Relaxed crystal structures

K2Mo6Se3S3 (P-6), relaxed in r2SCAN+rVV10:
{"group": "P-6", "cell": {"a": 8.886, "c": 4.442}, "sites": [["K", "1e", "2/3", "1/3", 0], ["K", "1d", "1/3", "2/3", 0.5], ["Mo", "3j", 0.1841, 0.0323, 0], ["Mo", "3k", 0.1535, 0.1856, 0.5], ["S", "3j", 0.2871, 0.3506, 0], ["Se", "3k", 0.3702, 0.0648, 0.5]]}

Cs2Mo6Se3S3 (P-6), relaxed in r2SCAN+rVV10:
{"group": "P-6", "cell": {"a": 9.427, "c": 4.447}, "sites": [["Cs", "1e", "2/3", "1/3", 0], ["Cs", "1d", "1/3", "2/3", 0.5], ["Mo", "3j", 0.1715, 0.0244, 0], ["Mo", "3k", 0.1486, 0.1731, 0.5], ["S", "3j", 0.278, 0.3262, 0], ["Se", "3k", 0.3447, 0.0507, 0.5]]}

K2Mo6Se3S3 (P-3), relaxed in r2SCAN+rVV10:
{"group": "P-3", "cell": {"a": 8.871, "c": 8.891}, "sites": [["K", "2d", "2/3", "1/3", 0.11], ["K", "2d", "1/3", "2/3", 0.3584], ["Mo", "6g", 0.1855, 0.0336, 0.1251], ["Mo", "6g", 0.1521, 0.1859, 0.3725], ["S", "6g", 0.2872, 0.3522, 0.1241], ["Se", "6g", 0.3718, 0.0695, 0.375]]}

K2Mo6Se3S3 (P-3), relaxed in PBEsol:
{"group": "P-3", "cell": {"a": 8.893, "c": 8.865}, "sites": [["K", "2d", "2/3", "1/3", 0.1108], ["K", "2d", "1/3", "2/3", 0.3588], ["Mo", "6g", 0.1854, 0.0331, 0.1249], ["Mo", "6g", 0.1526, 0.1857, 0.3727], ["S", "6g", 0.2838, 0.3466, 0.1244], ["Se", "6g", 0.3667, 0.0666, 0.3754]]}

Cs2Mo6Se3S3 (P-3), relaxed in r2SCAN+rVV10:
{"group": "P-3", "cell": {"a": 9.405, "c": 8.902}, "sites": [["Cs", "2d", "2/3", "1/3", 0.1098], ["Cs", "2d", "1/3", "2/3", 0.3596], ["Mo", "6g", 0.1728, 0.025, 0.1219], ["Mo", "6g", 0.1476, 0.1733, 0.3759], ["S", "6g", 0.2786, 0.3271, 0.1255], ["Se", "6g", 0.3467, 0.0543, 0.374]]}

K2W6Se3S3 (P-3), relaxed in r2SCAN+rVV10:
{"group": "P-3", "cell": {"a": 8.92, "c": 8.874}, "sites": [["K", "2d", "2/3", "1/3", 0.1096], ["K", "2d", "1/3", "2/3", 0.3586], ["W", "6g", 0.1851, 0.0333, 0.1249], ["W", "6g", 0.152, 0.1853, 0.3732], ["S", "6g", 0.2893, 0.3544, 0.1242], ["Se", "6g", 0.3748, 0.0694, 0.3747]]}

Na2Mo6Se3S3 (P-3), relaxed in r2SCAN+rVV10:
{"group": "P-3", "cell": {"a": 8.491, "c": 8.874}, "sites": [["Na", "2d", "2/3", "1/3", 0.1018], ["Na", "2d", "1/3", "2/3", 0.3497], ["Mo", "6g", 0.1978, 0.0468, 0.1251], ["Mo", "6g", 0.1518, 0.1979, 0.3726], ["S", "6g", 0.2852, 0.3749, 0.1237], ["Se", "6g", 0.3937, 0.0909, 0.3745]]}

Li2Mo6Se3S3 (P-3), relaxed in r2SCAN+rVV10:
{"group": "P-3", "cell": {"a": 8.41, "c": 8.895}, "sites": [["Li", "2d", "2/3", "1/3", 0.9848], ["Li", "2d", "1/3", "2/3", 0.4573], ["Mo", "6g", 0.2008, 0.0494, 0.1222], ["Mo", "6g", 0.1532, 0.2002, 0.3759], ["S", "6g", 0.2841, 0.3781, 0.1265], ["Se", "6g", 0.3961, 0.0899, 0.3717]]}

Ta2Pt3Se4S4 (Pbam), relaxed in r2SCAN+rVV10:
{"group": "Pbam", "cell": {"a": 14.993, "b": 10.601, "c": 3.508}, "sites": [["Ta", "4h", 0.118, 0.2174, 0.5], ["Pt", "2a", 0, 0, 0], ["Pt", "4g", 0.2152, 0.375, 0], ["Se", "4g", 0.9889, 0.2325, 0], ["Se", "4g", 0.1586, 0.0435, 0], ["S", "4h", 0.2791, 0.2556, 0.5], ["S", "4h", 0.1224, 0.4482, 0.5]]}

Ta2Pt3Se4S4 (Pbam), relaxed in r2SCAN+rVV10:
{"group": "Pbam", "cell": {"a": 14.565, "b": 10.627, "c": 3.494}, "sites": [["Ta", "4h", 0.1225, 0.2008, 0.5], ["Pt", "2a", 0, 0, 0], ["Pt", "4g", 0.2236, 0.3663, 0], ["S", "4g", 1.0006, 0.2198, 0], ["S", "4g", 0.1576, 0.0363, 0], ["Se", "4h", 0.2972, 0.2375, 0.5], ["Se", "4h", 0.1179, 0.4436, 0.5]]}

Na2Mo6Se3S3 (P21/m), relaxed in r2SCAN+rVV10:
{"group": "P2_1/m", "cell": {"a": 16.957, "b": 4.435, "c": 8.522, "beta": 120.14}, "sites": [["Na", "2e", 0.3273, 0.25, 0.3226], ["Na", "2e", 0.8418, 0.25, 0.3487], ["Mo", "2e", 0.099, 0.25, 0.0461], ["Mo", "2e", 0.9768, 0.25, 0.151], ["Mo", "2e", 0.9239, 0.25, 0.8026], ["Mo", "2e", 0.5992, 0.25, 0.0459], ["Mo", "2e", 0.4773, 0.25, 0.1512], ["Mo", "2e", 0.4237, 0.25, 0.8029], ["S", "2e", 0.1429, 0.25, 0.3732], ["S", "2e", 0.8128, 0.25, 0.9109], ["S", "2e", 0.0437, 0.25, 0.7137], ["Se", "2e", 0.6532, 0.25, 0.3935], ["Se", "2e", 0.302, 0.25, 0.9095], ["Se", "2e", 0.5451, 0.25, 0.6981]]}

Na2Mo6Se3S3 (P31m), relaxed in r2SCAN+rVV10:
{"group": "P31m", "cell": {"a": 8.661, "c": 4.453}, "sites": [["Na", "2b", "1/3", "2/3", 0.2], ["Mo", "3c", 0.1745, 0, 0.0463], ["Mo", "3c", 0.8241, 0, 0.5455], ["S", "3c", 0.6693, 0, 0.0442], ["Se", "3c", 0.3517, 0, 0.5482]]}
